Relaxed structures: InAs0.3125P0.6875/In0.6875Al0.3125As on GaSb(110)

Each layer is strained to the substrate's lattice, and an alloy is one quasirandom cell.

Bulk In0.6875Al0.3125As, strained in its (110) plane (5 Al, 16 As and 11 In atoms), relaxed in r2SCAN+rVV10:
32
Lattice="8.6394 0 0 0 12.218 0 0 0 8.2797" pbc="T T T"
As 2.17 10.59 0.94
As 2.148 4.629 1.036
As 6.491 4.6 1.027
In 4.337 6.171 1.013
In 8.623 6.165 1.011
As 6.468 10.504 1.037
In 4.339 12.109 1.02
In 8.62 12.116 1.021
As 4.318 1.492 3.106
In 2.157 3.037 3.144
In 6.481 3.03 3.146
As 8.535 7.744 3.104
In 2.162 9.136 3.14
Al 6.482 9.146 3.139
As -0.001 1.427 3.212
As 4.424 7.683 3.209
As 2.263 4.746 5.174
As 6.376 4.718 5.188
Al 4.338 6.189 5.193
In 8.623 6.165 5.196
As 6.58 10.618 5.175
In 4.336 12.111 5.19
Al 8.624 12.133 5.191
As 2.058 10.704 5.27
As 8.629 1.452 7.138
As 4.319 7.772 7.136
As 4.325 1.517 7.244
In 2.156 3.043 7.207
In 6.481 3.031 7.208
As 0.003 7.834 7.242
Al 2.156 9.161 7.208
Al 6.485 9.152 7.212

A superlattice of the two layers (10 Al, 42 As, 54 In and 22 P atoms), relaxed in r2SCAN:
128
Lattice="8.6394 0 0 0 12.218 0 0 0 33.0936" pbc="T T T"
In 4.316 6.168 0.938
P 2.167 10.608 0.941
P 6.47 10.607 0.919
In 0.003 12.072 0.924
As 2.151 4.625 1.032
As 6.487 4.633 1.03
In 0.001 6.192 1.081
In 4.314 12.094 1.059
As 0.007 1.457 3.038
P 4.309 1.456 3.101
In 2.203 2.994 3.112
In 6.433 2.953 3.067
As 4.312 7.665 3.102
In 2.119 9.167 3.079
In 6.519 9.156 3.069
P 0.008 7.677 3.161
P 6.477 10.681 5.146
P 2.156 4.547 5.169
As 6.483 4.554 5.161
In 0.043 6.08 5.181
In 4.276 6.051 5.195
P 2.161 10.685 5.154
In 4.319 12.147 5.171
In 8.638 12.123 5.178
P 0.006 1.47 7.211
P 4.312 1.476 7.224
In 2.153 2.948 7.19
In 6.484 2.912 7.219
P 0.006 7.658 7.217
P 4.312 7.655 7.204
In 2.164 9.122 7.203
In 6.474 9.115 7.198
In 4.32 6.108 9.247
In 0.004 12.121 9.247
As 2.157 4.569 9.277
As 6.482 4.568 9.272
In -0.001 6.134 9.285
P 2.161 10.674 9.256
P 6.477 10.669 9.266
In 4.314 12.144 9.281
In 2.117 9.172 11.34
As 0.006 1.469 11.377
P 4.311 1.465 11.351
In 2.204 2.989 11.392
In 6.433 2.954 11.354
P 0.007 7.664 11.352
As 4.313 7.662 11.38
In 6.521 9.165 11.367
P 2.156 4.553 13.433
As 6.483 4.569 13.429
In 0.046 6.08 13.387
P 2.161 10.679 13.423
In 4.318 12.144 13.415
In 4.274 6.051 13.48
P 6.477 10.678 13.455
In 0.001 12.12 13.505
P 4.314 1.5 15.448
P 0.007 7.645 15.422
In 2.163 9.092 15.442
P 0.003 1.489 15.533
In 6.483 2.928 15.486
In 2.154 2.975 15.471
P 4.312 7.634 15.505
In 6.475 9.082 15.477
As 6.485 4.57 17.55
In 8.62 6.141 17.494
In 4.336 12.199 17.514
As 2.154 4.609 17.557
In 4.34 6.143 17.595
As 2.164 10.691 17.55
In 8.622 12.2 17.616
As 6.472 10.609 17.669
As 4.32 1.535 19.641
As 8.535 7.761 19.585
In 2.159 3.074 19.703
In 6.48 3.072 19.714
In 2.162 9.167 19.695
Al 6.486 9.183 19.705
As 8.639 1.486 19.808
As 4.428 7.713 19.755
As 2.265 4.794 21.722
As 6.376 4.768 21.745
Al 4.339 6.235 21.747
In 8.625 6.214 21.716
As 6.586 10.645 21.742
In 4.337 12.134 21.718
As 2.057 10.729 21.831
Al 8.626 12.162 21.755
As 8.632 1.488 23.69
In 2.159 3.079 23.749
As 4.32 7.813 23.689
As 4.327 1.544 23.778
In 6.482 3.064 23.754
As 0.004 7.867 23.783
Al 2.156 9.195 23.772
Al 6.487 9.186 23.774
In 4.339 6.204 25.835
In 8.625 6.199 25.839
As 2.171 10.623 25.784
In 4.339 12.145 25.849
In 8.623 12.15 25.845
As 6.492 4.634 25.853
As 2.151 4.664 25.859
As 6.471 10.541 25.869
As 4.319 1.529 27.942
As 8.536 7.771 27.945
As 0.001 1.471 28.022
In 2.158 3.08 27.972
In 6.481 3.071 27.976
As 4.427 7.717 28.026
In 2.163 9.165 27.984
Al 6.484 9.176 27.962
As 2.263 4.793 30.006
As 6.372 4.758 30.024
Al 4.338 6.24 30.015
As 6.584 10.65 29.987
In 4.339 12.14 30.024
Al 8.625 12.164 29.981
In 8.62 6.216 30.062
As 2.056 10.736 30.113
As 8.632 1.476 31.913
As 4.318 7.841 31.943
In 2.155 3.056 32.012
In 6.482 3.052 32.032
As 4.323 1.528 32.099
As -0.001 7.887 32.127
Al 2.154 9.229 32.086
Al 6.483 9.227 32.051
